Relaxed structures: Pm-3m PdCu3(110) on Fm-3m Na2Te(110)

2 cells of PdCu3(110) on 1 of Na2Te(110), with [1-10] along [1-10]; the film is strained by −1.5% and −1.5% in the plane and +1.5% along its normal. The learned potential PET-MAD placed the film on the substrate, for up to three pairs of terminations. DFT then relaxed up to 6 Å on each side of the interface, with the rest of the substrate held and the rest of the film rigid, and the same atoms of each slab alone.

The interface (30 Cu, 16 Na, 10 Pd and 8 Te atoms), relaxed in r2SCAN+rVV10:
64
Lattice="5.1078 0 0 0 7.2235 0 0 0 44.8" pbc="T T F"
Te 2.564 3.611 6.639
Na 0.009 1.986 6.701
Na 0.009 5.235 6.705
Te 5.107 0.002 9.079
Na 2.555 1.823 9.146
Na 2.553 5.4 9.143
Na 0 1.806 11.687
Te 2.554 3.612 11.687
Na 0 5.418 11.687
Te 0 0 14.241
Na 2.554 1.806 14.241
Na 2.554 5.418 14.241
Na 0 1.806 16.795
Te 2.554 3.612 16.795
Na 0 5.418 16.795
Te 0 0 19.349
Na 2.554 1.806 19.349
Na 2.554 5.418 19.349
Na 5.093 1.863 21.846
Na 5.094 5.356 21.845
Te 2.538 3.61 21.896
Te 5.034 7.22 24.275
Na 2.527 1.852 24.507
Na 2.529 5.362 24.509
Pd 1.297 3.605 26.595
Pd 1.32 7.218 26.552
Cu 3.875 7.22 26.615
Cu 3.859 3.604 26.699
Cu 0.046 1.799 27.886
Cu 2.584 1.795 27.86
Cu 0.045 5.412 27.883
Cu 2.585 5.417 27.858
Cu 1.314 3.607 29.189
Pd 3.868 3.606 29.217
Cu 1.316 7.217 29.172
Pd 3.852 7.217 29.183
Cu 0.035 1.79 30.49
Cu 2.584 1.8 30.495
Cu 0.035 5.422 30.49
Cu 2.584 5.412 30.495
Pd 1.31 3.606 31.793
Cu 3.864 3.606 31.793
Pd 1.31 7.217 31.793
Cu 3.864 7.217 31.793
Cu 0.033 1.8 33.108
Cu 2.587 1.8 33.108
Cu 0.033 5.412 33.108
Cu 2.587 5.412 33.108
Cu 1.312 3.605 34.399
Pd 3.867 3.605 34.392
Cu 1.312 7.217 34.399
Pd 3.867 7.217 34.392
Cu 0.039 1.8 35.687
Cu 2.584 1.8 35.685
Cu 0.039 5.412 35.687
Cu 2.584 5.412 35.685
Pd 1.312 3.605 37.044
Cu 3.866 3.605 37.024
Pd 1.312 7.217 37.044
Cu 3.866 7.217 37.024
Cu 2.64 1.799 38.189
Cu 5.092 1.798 38.19
Cu 2.64 5.411 38.189
Cu 5.092 5.41 38.19

The strained slab of Pm-3m PdCu3(110) alone (30 Cu and 10 Pd atoms), relaxed in r2SCAN+rVV10:
40
Lattice="5.1078 0 0 0 7.2235 0 0 0 25.6" pbc="T T F"
Pd 1.306 3.606 6.997
Pd 1.305 7.214 6.997
Cu 3.859 3.607 7.1
Cu 3.859 7.213 7.101
Cu 0.036 1.799 8.278
Cu 2.575 1.798 8.279
Cu 0.036 5.41 8.283
Cu 2.575 5.41 8.283
Cu 1.306 3.603 9.581
Pd 3.86 3.603 9.626
Cu 1.307 7.217 9.581
Pd 3.86 7.217 9.626
Cu 0.034 1.799 10.908
Cu 2.58 1.798 10.908
Cu 0.034 5.41 10.908
Cu 2.579 5.41 10.907
Pd 1.307 3.604 12.199
Cu 3.861 3.604 12.199
Pd 1.307 7.216 12.199
Cu 3.861 7.216 12.199
Cu 0.03 1.799 13.514
Cu 2.584 1.799 13.514
Cu 0.03 5.41 13.514
Cu 2.584 5.41 13.514
Cu 1.309 3.604 14.804
Pd 3.863 3.604 14.798
Cu 1.309 7.216 14.804
Pd 3.863 7.216 14.798
Cu 0.035 1.799 16.093
Cu 2.581 1.799 16.091
Cu 0.035 5.411 16.093
Cu 2.581 5.411 16.091
Pd 1.309 3.604 17.449
Cu 3.863 3.604 17.43
Pd 1.309 7.216 17.449
Cu 3.863 7.216 17.43
Cu 2.636 1.798 18.595
Cu 5.088 1.797 18.596
Cu 2.636 5.409 18.595
Cu 5.088 5.409 18.596

The interface (30 Cu, 16 Na, 10 Pd and 8 Te atoms), relaxed in r2SCAN+rVV10:
64
Lattice="5.1078 0 0 0 7.2235 0 0 0 44.8" pbc="T T F"
Te 2.564 3.611 6.63
Na 0.009 1.986 6.692
Na 0.009 5.235 6.697
Te 5.107 0.002 9.07
Na 2.555 1.823 9.138
Na 2.553 5.4 9.134
Na 0 1.806 11.678
Te 2.554 3.612 11.678
Na 0 5.418 11.678
Te 0 0 14.232
Na 2.554 1.806 14.232
Na 2.554 5.418 14.232
Na 0 1.806 16.786
Te 2.554 3.612 16.786
Na 0 5.418 16.786
Te 0 0 19.34
Na 2.554 1.806 19.34
Na 2.554 5.418 19.34
Na 0 1.869 21.822
Na 0 5.348 21.819
Te 2.554 3.608 21.881
Te 5.107 7.217 24.228
Na 2.552 1.856 24.506
Na 2.552 5.349 24.509
Cu 1.234 7.21 26.512
Cu 3.873 7.21 26.512
Cu 1.221 3.598 26.644
Cu 3.884 3.598 26.642
Cu 0 1.794 27.797
Pd 2.554 1.776 27.76
Cu 0 5.401 27.796
Pd 2.554 5.42 27.759
Cu 1.29 3.598 29.132
Cu 3.821 3.598 29.13
Cu 1.282 7.209 29.082
Cu 3.827 7.209 29.082
Pd 0 1.783 30.408
Cu 2.555 1.783 30.408
Pd 0 5.412 30.408
Cu 2.555 5.412 30.408
Cu 1.277 3.598 31.708
Cu 3.831 3.598 31.708
Cu 1.277 7.209 31.708
Cu 3.831 7.209 31.708
Cu 0 1.792 33.024
Pd 2.554 1.792 33.024
Cu 0 5.403 33.024
Pd 2.554 5.403 33.024
Cu 1.278 3.598 34.309
Cu 3.832 3.597 34.306
Cu 1.278 7.21 34.309
Cu 3.832 7.209 34.306
Pd 0 1.792 35.599
Cu 2.553 1.79 35.62
Pd 0 5.404 35.599
Cu 2.553 5.402 35.62
Cu 1.285 3.597 36.935
Cu 3.826 3.598 36.936
Cu 1.285 7.209 36.935
Cu 3.826 7.209 36.936
Cu 0.002 1.791 38.12
Cu 0.002 5.403 38.12
Pd 2.556 1.792 38.211
Pd 2.556 5.404 38.211

The strained slab of Pm-3m PdCu3(110) alone (30 Cu and 10 Pd atoms), relaxed in r2SCAN+rVV10:
40
Lattice="5.1078 0 0 0 7.2235 0 0 0 25.6" pbc="T T F"
Cu 1.225 3.595 6.977
Cu 3.882 3.595 6.976
Cu 1.226 7.208 6.976
Cu 3.881 7.207 6.975
Pd 2.554 1.789 8.145
Pd 2.554 5.401 8.144
Cu 0 1.789 8.157
Cu 0 5.402 8.156
Cu 1.285 3.596 9.494
Cu 3.823 3.596 9.493
Cu 1.285 7.207 9.494
Cu 3.823 7.207 9.494
Cu 2.554 1.79 10.789
Pd 5.107 1.79 10.792
Pd -0.001 5.401 10.792
Cu 2.554 5.401 10.788
Cu 1.276 3.595 12.089
Cu 3.83 3.595 12.089
Cu 1.276 7.207 12.089
Cu 3.83 7.207 12.089
Pd 2.553 1.79 13.404
Cu 5.106 1.79 13.404
Pd 2.553 5.401 13.404
Cu 5.106 5.401 13.404
Cu 1.277 3.596 14.69
Cu 3.831 3.595 14.686
Cu 1.277 7.208 14.69
Cu 3.831 7.207 14.686
Cu 2.552 1.788 16.001
Pd 5.106 1.79 15.979
Cu 2.552 5.4 16.001
Pd 5.106 5.402 15.979
Cu 1.284 3.595 17.315
Cu 3.825 3.595 17.317
Cu 1.284 7.207 17.315
Cu 3.825 7.207 17.317
Cu 0 1.789 18.5
Cu 0 5.4 18.5
Pd 2.554 1.79 18.591
Pd 2.554 5.402 18.591
